Relaxed structures: amorphous In39Si26Sn26Al9 oxide

A learned potential made each cell by melting and quenching, and DFT then relaxed it at 0 K.

A cell of the glass, with its volume free (Al4In14O63Si9Sn9), relaxed in r2SCAN+rVV10:
99
Lattice="10.8668 0 0 0 10.8668 0 0 0 10.8668" pbc="T T T"
O 10.445 4.829 0.019
O 6.147 3.522 0.095
O 3.302 0.355 0.328
In 7.218 5.564 0.435
Sn 9.478 8.605 0.474
O 0.008 2.315 0.617
O 5.744 6.875 0.829
O 7.792 1.971 1.033
O 8.839 6.794 1.082
Si 4.264 6.51 1.195
O 6.125 10.543 1.245
O 0.376 7.855 1.353
In 0.009 0.351 1.452
Si 3.279 0.848 1.833
Sn 9.363 2.957 1.908
O 3.432 7.725 1.935
O 3.739 2.413 1.968
In 5.88 2.804 2.019
O 7.999 4.44 2.135
O 9.492 9.747 2.135
O 4.169 5.174 2.159
In 2.276 4.043 2.398
In 10.386 6.124 2.398
O 1.756 0.743 2.467
O 0.103 4.026 2.629
O 1.619 6.09 2.904
Al 5.838 10.685 2.915
O 9.67 1.314 2.958
O 4.061 10.823 2.994
Si 2.533 7.38 3.285
O 6.524 1.345 3.437
O 6.057 3.765 3.84
Al 7.655 4.962 3.848
O 6.86 9.639 3.821
O 1.804 8.632 3.912
Sn 8.89 10.411 3.925
O 6.413 6.277 3.95
O 9.231 5.852 4.115
In 2.105 10.614 4.317
O 3.09 4.008 4.37
Sn 4.726 5.186 4.365
O 3.609 6.914 4.479
O 0.037 10.71 4.804
Al 7.081 2.24 4.875
O 8.221 3.611 4.921
O 8.975 8.648 4.902
In 6.769 8.013 5.072
O 8.383 0.876 5.42
O 2.702 1.493 5.783
In 9.823 4.737 5.782
O 0.056 2.791 5.967
In 2.01 3.482 6.044
O 3.176 10.006 6.066
O 0.967 5.339 6.202
Sn 10.339 0.927 6.344
O 5.997 1.915 6.271
O 5.413 4.877 6.273
In 3.345 7.975 6.359
O 7.804 6.771 6.526
O 5.318 7.795 6.605
Sn 9.004 8.355 6.861
Si 2.822 0.435 7.018
O 7.339 9.496 7.144
O 10.259 6.782 7.3
O 1.397 8.171 7.251
Si 1.135 6.516 7.385
Sn 5.209 3.338 7.521
O 2.893 6.212 7.46
O 9.974 9.973 7.484
O 1.259 0.379 7.612
In 7.148 0.595 7.622
O 9.146 1.583 7.844
O 3.181 3.355 7.837
O 9.211 4.345 7.753
In 6.214 6.381 7.827
O 3.786 0.475 8.296
Si 9.507 2.986 8.557
O 6.553 2.509 8.68
Sn 0.595 9.621 8.741
O 5.045 4.944 8.905
O 0.227 3.036 8.99
O 1.124 5.908 8.998
Sn 3.051 4.971 9.138
In 9.666 5.933 9.212
O 7.629 6.128 9.366
O 10.468 7.939 9.62
O 2.361 9.154 9.625
O 5.277 9.583 9.821
Al 3.729 10.336 9.767
O 7.09 0.648 9.904
O 8.636 3.071 9.909
Si 7.199 2.339 10.309
Si 0.522 3.539 10.521
O 7.784 9.065 10.479
O 10.645 10.284 10.512
Si 6.567 10.097 10.645
O 2.11 3.878 10.722
O 3.307 6.314 10.7
In 1.584 7.466 10.672

A cell of the glass, with its volume free (Al2In14O64Si10Sn10), relaxed in r2SCAN+rVV10:
100
Lattice="10.8511 0 0 0 10.8511 0 0 0 10.8511" pbc="T T T"
Si 1.933 0.341 0.239
O 7.916 8.038 0.272
Si 4.828 4.099 0.4
In 6.182 0.895 0.61
Sn 10.804 6.273 0.55
O 1.584 9.654 0.637
O 3.303 3.809 0.88
Si 9.105 9.036 0.856
In 6.973 6.155 1.029
O 1.937 6.848 1.049
O 9.763 1.492 1.17
O 0.605 4.497 1.303
O 10.365 8.137 1.416
Si 4.747 8.724 1.412
O 1.815 1.406 1.464
O 9.138 5.764 1.623
O 5.79 4.365 1.692
O 5.676 10.003 1.68
Al 3.153 2.37 1.962
O 5.32 7.286 1.99
O 8.718 10.079 2.008
O 7.336 1.516 2.239
O 4.649 1.51 2.312
Si 8.78 0.81 2.414
Sn 1.509 8.414 2.377
O 3.441 9.092 2.39
In 10.537 3.007 2.53
In 2.285 5.111 2.47
O 7.433 6.467 3.161
Si 8.913 5.797 3.272
In 5.668 3.135 3.357
O 3.289 3.45 3.366
O 8.838 4.122 3.531
O 9.716 1.334 3.633
O 1.949 6.826 3.613
O 0.727 9.712 3.601
In 4.361 10.64 3.622
O 0.789 3.983 3.995
O 10.009 6.551 4.114
Sn 5.785 7.067 4.176
O 2.349 0.915 4.3
O 5.32 5.086 4.34
O 5.49 9.023 4.262
O 6.953 2.669 4.805
Si 1.529 10.419 4.806
O 7.961 10.428 4.789
Si 8.214 3.612 5.026
In 2.142 2.864 5.156
In 0.806 5.931 5.193
O 2.804 9.538 5.308
O 5.219 0.461 5.441
O 7.935 5.04 5.654
O 4.247 6.944 5.7
O 6.926 7.588 5.794
O 9.309 2.708 5.866
O 4.244 2.872 5.902
Sn 6.546 9.611 5.915
In 9.245 0.495 5.982
O 2.432 4.811 5.981
O 0.506 10.754 6.045
Sn 4.358 4.948 6.079
Si 4.865 1.537 6.604
O 1.244 7.54 6.57
Sn 3.146 8.218 6.791
O 10.65 5.13 6.992
O 1.275 2.494 7.076
In 7.579 6.237 7.232
O 4.936 9.216 7.324
O 6.178 1.773 7.467
Sn 10.321 3.246 7.516
O 7.747 10.091 7.481
O 3.708 0.947 7.656
O 5.496 5.011 7.749
In 1.472 0.568 7.85
O 9.921 1.201 7.97
In 10.759 6.932 8.027
O 8.883 7.683 8.017
O 8.328 4.187 8.191
O 2.483 9.54 8.417
O 3.445 6.984 8.473
In 6.602 3.068 8.909
Al 5 6.326 8.925
O 6.474 7.25 8.862
Sn 4.39 10.309 8.955
Sn 7.637 8.924 9.107
O 10.071 3.2 9.689
Si 8.912 4.392 9.738
O 9.775 5.724 9.786
O 0.547 7.503 9.834
O 6.187 10.3 9.786
O 0.855 0.771 9.896
Sn 9.62 1.139 10.016
O 7.712 1.66 10.068
In 2.437 8.049 10.097
O 9.241 9.917 10.267
O 4.959 5.491 10.446
O 3.447 0.442 10.469
O 5.251 2.736 10.453
O 7.56 4.51 10.579
O 4.337 8.551 10.68

A cell of the glass, with its volume free (Al4In14O63Si9Sn9), relaxed in r2SCAN+rVV10:
99
Lattice="10.6836 0 0 0 10.6836 0 0 0 10.6836" pbc="T T T"
O 8.619 1.744 0.073
O 4.264 2.834 0.145
Si 1.525 5.902 0.401
O 4.9 5.919 0.355
O 6.026 0.186 0.588
In 9.667 3.435 0.616
O 0.059 9.715 0.619
O 8.644 7.312 0.677
O 0.194 5.216 1.038
O 6.14 8.204 0.951
O 0.762 2.4 1.089
O 2.606 6.162 1.59
In 4.219 7.522 1.564
O 3.276 9.325 1.602
O 6.728 3.25 1.691
In 7.305 1.113 1.985
In 4.58 3.011 2.142
O 7.061 5.882 2.058
O 2.597 1.181 2.448
Sn 7.568 7.877 2.369
O 2.454 3.71 2.528
O 9.008 4.171 2.475
Si 1.505 2.405 2.574
Si 7.391 4.374 2.642
O 7.849 9.823 2.687
In 10.022 9.941 2.677
Si 2.831 10.291 2.786
O 9.227 1.312 2.878
In 10.147 5.847 3.035
O 5.476 1.414 3.14
O 9.431 7.827 3.211
O 4.652 4.699 3.29
Al 2.862 5.352 3.286
O 1.395 9.715 3.438
O 3.901 7.12 3.652
O 1.303 6.199 3.781
O 0.661 2.275 3.907
O 6.238 8.101 3.929
O 3.924 10.321 4.008
O 7.083 4.19 4.208
Si 4.912 0.832 4.624
Al 9.877 1.544 4.561
In 1.871 7.985 4.581
O 2.897 4.74 5.041
O 9.26 5.495 4.976
Si 4.948 7.598 4.952
O 9.294 10.508 4.993
In 7.455 9.463 5.092
O 4.292 2.291 5.238
O 6.439 0.614 5.314
Sn 4.962 4.286 5.259
Al 8.116 4.16 5.69
O 5.522 6.19 5.657
O 9.241 2.735 5.791
O 3.525 8.117 5.774
O 0.394 8.215 5.973
O 0.543 0.871 6.285
O 5.797 8.6 6.25
O 4.28 0.189 6.384
O 6.468 3.599 6.453
Si 2.195 4.641 6.521
Sn 9.961 6.641 6.466
O 8.441 8.072 6.559
O 1.545 3.16 6.825
O 1.031 5.693 6.827
In 10.097 9.839 6.812
In 2.566 1.245 6.962
In 5.792 1.77 7.104
O 3.626 4.619 7.309
O 8.511 5.054 7.275
Sn 10.44 2.365 7.468
In 6.512 6.977 7.484
Sn 4.115 9.107 7.497
O 9.063 0.997 8.079
O 2.391 9.979 8.057
O 4.02 1.999 8.343
O 4.4 7.364 8.35
O 9.76 6.575 8.686
O 10.602 9.306 8.732
Si 9.133 5.052 8.785
O 6.213 5.318 8.768
O 0.997 1.556 8.945
O 10.145 3.774 8.898
O 6.679 1.509 8.959
In 4.128 5.452 9.114
O 5.18 9.896 9.074
O 7.089 7.81 9.302
Si 8.148 0.907 9.445
Sn 1.333 10.353 9.761
O 8.1 10.03 9.878
Sn 4.779 1.032 9.976
O 2.202 4.853 9.982
In 2.236 2.743 10.204
O 8.353 4.858 10.2
Sn 9.952 8.102 10.153
Al 6.492 9.314 10.198
O 1.131 7.324 10.415
Sn 6.821 6.211 10.531
O 2.845 0.639 10.557

A cell of the glass, with its volume free (Al3In15O65Si9Sn10), relaxed in r2SCAN+rVV10:
102
Lattice="10.9966 0 0 0 10.9966 0 0 0 10.9966" pbc="T T T"
Sn 6.101 9.019 0.033
In 8.986 6.49 0.163
O 4.006 9.434 0.206
Sn 3.52 7.323 0.282
O 3.294 5.358 0.372
O 2.042 0.526 0.483
O 7.897 8.211 0.501
Si 7.265 3.578 0.611
Sn 9.838 1.879 0.901
Si 0.344 7.917 0.972
O 10.874 9.468 1.001
In 5.29 1.265 1.186
O 3.381 2.906 1.22
O 6.612 10.513 1.177
O 7.805 4.974 1.289
O 1.89 7.774 1.377
O 0.644 2.659 1.468
In 8.675 9.888 1.556
Si 3.379 4.462 1.716
O 6.824 2.486 1.783
O 10.224 7.023 1.808
O 4.579 7.738 2.003
O 9.211 0.704 2.425
O 4.035 0.377 2.476
O 9.194 3.192 2.504
In 2.143 1.303 2.616
O 2.048 4.708 2.676
O 4.526 4.808 2.867
In 3.597 9.419 2.884
Al 8.216 4.742 3.035
In 0.175 3.799 3.281
O 7.553 6.455 3.337
O 1.774 10.258 3.285
O 9.188 9.159 3.473
Sn 7.972 1.864 3.643
In 5.499 6.813 3.61
O 9.768 5.238 3.797
O 6.785 0.291 3.911
O 0.403 1.787 3.95
Sn 9.421 7.211 3.851
O 5.215 9.042 4.213
In 0.02 9.846 4.218
O 2.911 2.37 4.319
O 7.368 3.763 4.271
O 0.35 7.627 4.359
Sn 3.15 4.327 4.467
Si 5.925 10.368 4.939
O 3.161 6.304 5.015
O 1.16 4.253 5.209
O 8.889 1.579 5.361
O 5.63 5.792 5.394
O 4.76 0.337 5.538
Sn 1.275 2.016 5.741
In 1.097 6.375 5.803
O 8.689 6.863 5.753
O 0.593 0.02 5.908
In 7.504 5.155 6.002
O 6.817 9.723 6.158
O 10.181 9.059 6.258
O 3.721 3.944 6.386
Si 9.165 2.236 6.776
Sn 4.222 6.013 6.845
Si 4.146 0.689 7.005
O 2.633 1.277 6.954
Si 0.363 9.865 7.039
O 10.775 2.507 7.056
O 8.584 3.773 7.124
Al 9.42 7.714 7.087
O 1.642 8.879 7.175
O 2.272 5.914 7.494
O 4.384 7.907 7.495
O 10.724 6.623 7.568
O 4.969 1.968 7.664
O 6.634 6.531 7.658
Sn 6.342 8.541 7.659
O 4.217 10.312 7.837
Si 4.049 3.295 7.899
O 8.583 1.452 8.067
O 8.377 8.535 8.214
Al 3.05 9.005 8.221
O 4.909 4.68 8.283
O 10.668 10.305 8.441
In 8.504 10.577 8.837
O 2.844 3.181 8.921
Sn 1.073 6.331 9.03
In 9.736 3.608 9.061
O 6.475 9.822 9.24
O 2.294 10.196 9.438
O 8.515 5.374 9.54
In 6.378 5.51 9.479
O 2.601 7.6 9.509
O 0.467 4.607 9.834
O 10.948 1.938 10.078
In 0.378 10.748 10.318
O 4.437 0.867 10.371
O 5.403 7.232 10.375
O 10.962 7.338 10.446
In 1.789 2.944 10.601
Si 3.262 10.82 10.592
O 6.012 3.873 10.685
O 9.226 0.078 10.79
O 8.525 2.909 10.781

A cell of the glass, with its volume free (Al3In13O62Si10Sn9), relaxed in r2SCAN+rVV10:
97
Lattice="10.7564 0 0 0 10.7564 0 0 0 10.7564" pbc="T T T"
Sn 1.249 3.791 0.068
O 7.244 5.818 0.098
O 6.087 8.621 0.422
O 2.159 5.513 0.481
In 4.023 9.042 0.454
O 7.435 0.932 0.616
O 3.032 2.857 0.61
O 2.005 8.372 0.905
Si 4.484 3.494 1.002
O 0.466 2.228 1.054
O 4.305 6.939 1.12
O 0.21 10.224 1.291
Al 3.439 1.12 1.377
O 5.043 2.085 1.603
O 8.057 3.118 1.564
Si 3.211 5.913 1.679
O 8.381 9.324 1.698
In 6.304 6.932 1.757
O 9.876 4.936 2.026
Si 0.842 8.891 1.98
O 4.154 10.32 2.061
O 4.14 4.584 2.194
O 10.562 7.693 2.198
In 6.871 1.584 2.565
Si 8.49 4.336 2.578
O 7.16 5.273 2.827
O 2.525 1.278 2.927
O 2.325 6.366 2.905
Sn 0.693 2.054 3.116
Si 7.986 9.41 3.225
O 6.596 8.531 3.341
O 9.875 1.047 3.446
In 0.25 6.061 3.366
O 1.532 9.324 3.406
O 1.378 3.807 3.74
O 7.573 0.121 3.852
O 5.083 6.61 3.876
Sn 3.158 10.293 3.89
O 8.702 3.529 4
O 5.95 2.583 4.27
In 5.514 4.632 4.253
O 8.939 8.757 4.409
O 4.857 0.274 4.559
In 3.054 6.658 4.815
O 9.241 6.097 4.887
O 3.726 8.641 4.942
Sn 5.69 8.186 5.104
Al 2.352 3.333 5.239
O 1.049 6.751 5.16
In 9.139 0.773 5.317
O 1.317 1.733 5.338
Si 5.11 1.64 5.385
O 3.625 4.743 5.388
Si 8.838 7.562 5.516
O 3.763 2.366 5.814
Sn 8.651 4.281 5.83
O 6.739 4.743 5.999
O 7.295 7.375 6.043
O 10.692 10.533 6.344
O 2.596 10.405 6.415
O 9.387 2.509 6.537
Si 1.315 0.62 6.555
O 1.469 4.167 6.557
O 4.837 6.99 6.604
O 6.07 1.325 6.675
O 9.709 7.87 6.845
O 5.605 9.494 6.768
O 8.093 10.449 6.832
Al 6.258 6.049 7.144
In 0.433 6.355 7.065
In 3.607 8.765 7.322
O 9.762 4.875 7.376
Si 6.567 10.685 7.385
In 3.299 4.878 7.672
O 2.363 6.822 7.715
Sn 0.192 3.227 7.834
O 1.117 1.421 8.003
In 9.7 9.678 8.016
O 5.258 5.021 8.351
O 7.392 5.904 8.468
O 1.877 3.924 8.968
O 6.579 10.652 8.988
O 0.756 9.472 9.055
O 0.053 6.445 9.286
O 3.547 8.501 9.319
O 7.407 3.454 9.375
Si 6.496 4.821 9.594
O 8.67 8.682 9.556
O 9.622 0.728 9.697
In 8.853 6.622 9.747
In 1.665 7.622 9.739
O 10.2 3.475 9.779
Sn 0.777 0.258 10.349
Sn 8.602 2.348 10.471
O 2.723 0.334 10.714
O 5.321 4.237 10.666
Sn 7.52 9.848 10.652

A cell of the glass, with its volume free (Al4In14O63Si9Sn9), relaxed in r2SCAN+rVV10:
99
Lattice="10.7217 0 0 0 10.7217 0 0 0 10.7217" pbc="T T T"
In 4.982 2.959 0
O 6.035 6.771 0.008
In 8.051 7.172 0.021
O 4.573 9.87 0.185
O 1.537 5.918 0.258
O 6.918 3.848 0.458
In 2.781 0.093 0.584
Si 9.202 9.922 0.585
Sn 6.275 10.587 0.925
Si 2.922 5.309 1.017
In 4.513 7.961 1.02
O 8.262 0.524 1.123
O 8.881 5.477 1.121
O 4.047 1.69 1.289
In 0.075 4.52 1.396
O 9.042 8.421 1.378
O 10.549 10.438 1.449
O 1.618 1.56 1.653
Si 7.551 4.69 1.707
O 2.151 4.109 1.818
O 2.659 9.14 1.958
O 3.623 6.329 2.07
O 6.105 8.857 2.111
Si 0.394 0.832 2.43
Al 3 2.606 2.372
O 6.774 5.835 2.549
O 7.913 3.482 2.778
O 4.641 3.658 2.838
O 5.979 0.594 2.91
O 10.269 2.031 3.097
In 7.8 7.664 3.083
O 10.424 4.828 3.408
Si 2.351 9.419 3.53
O 1.212 10.67 3.617
In 6.163 2.458 3.679
In 4.747 5.61 3.804
Sn 5.648 9.61 4.029
O 2.574 2.224 4.06
O 5.651 7.514 4.212
O 7.69 9.435 4.163
O 3.687 10.003 4.247
Sn 9.275 3.383 4.347
O 9.603 7.567 4.255
O 1.686 8.233 4.388
Al 10.319 6.041 4.699
O 3.188 4.699 5.077
O 9.751 0.203 5.196
Si 3.315 3.099 5.197
O 7.589 2.642 5.295
In 0.89 1.184 5.354
O 4.887 2.692 5.405
O 9.008 5.155 5.543
O 5.921 5.478 5.625
Sn 9.07 9.086 5.622
O 10.337 2.756 5.891
O 0.898 5.943 5.863
Al 5.859 7.327 6.024
O 5.767 9.345 6.011
O 3.783 7.523 6.206
O 7.744 7.503 6.339
Sn 1.754 7.678 6.323
O 2.456 2.68 6.539
In 8.723 1.406 6.685
Sn 5.84 3.881 6.82
O 10.65 8.561 6.906
O 3.75 0.593 7.18
In 2.078 4.652 7.227
O 8.327 10.185 7.203
O 0.884 0.665 7.341
Sn 4.226 9.274 7.276
Sn 8.559 5.902 7.396
O 6.225 2.059 7.645
O 2.32 9.021 7.743
O 4.217 4.605 7.827
O 5.617 7.679 7.895
O 6.993 4.886 8.134
Si 5.002 1.118 8.182
Al 2.275 1.561 8.184
O 1.782 6.398 8.256
O 10.016 4.867 8.355
In 7.245 9.005 8.41
O 5.522 10.325 8.518
O 9.191 2.308 8.553
Sn 0.554 9.792 8.601
O 1.229 3.129 8.662
O 8.606 7.323 8.812
Si 10.37 3.413 8.949
O 3.951 2.029 9.078
In 5.005 6.055 9.099
O 1.86 0.375 9.537
Si 1.843 7.063 9.733
O 9.691 10.226 9.757
O 0.834 8.271 9.929
O 3.425 7.332 10.012
O 6.32 1.405 10.29
In 8.241 2.149 10.455
O 7.462 9.349 10.464
O 10.105 3.277 10.611
O 3.944 4.727 10.635
